Relaxed crystal structures

Mg3IrO6 (R-3), relaxed in r2SCANh:
{"group": "R-3", "cell": {"a": 8.555, "c": 10.157}, "sites": [["Mg", "18f", 0.0422, 0.2677, 0.2076], ["Ir", "3a", 0, 0, 0], ["Ir", "3b", 0, 0, 0.5], ["O", "18f", 0.0239, 0.1863, 0.8841], ["O", "18f", 0.0245, 0.2002, 0.3993]]}

Y2IrO6 (P321), relaxed in r2SCAN:
{"group": "P321", "cell": {"a": 9.015, "c": 5.182}, "sites": [["Ir", "1a", 0, 0, 0], ["Ir", "2d", "1/3", "2/3", 0.5095], ["Y", "3e", 0.3789, 0, 0], ["Y", "3f", 0.7142, 0, 0.5], ["O", "6g", 0.0806, 0.2016, 0.2103], ["O", "6g", 0.1325, 0.5841, 0.2966], ["O", "6g", 0.2284, 0.4649, 0.7255]]}
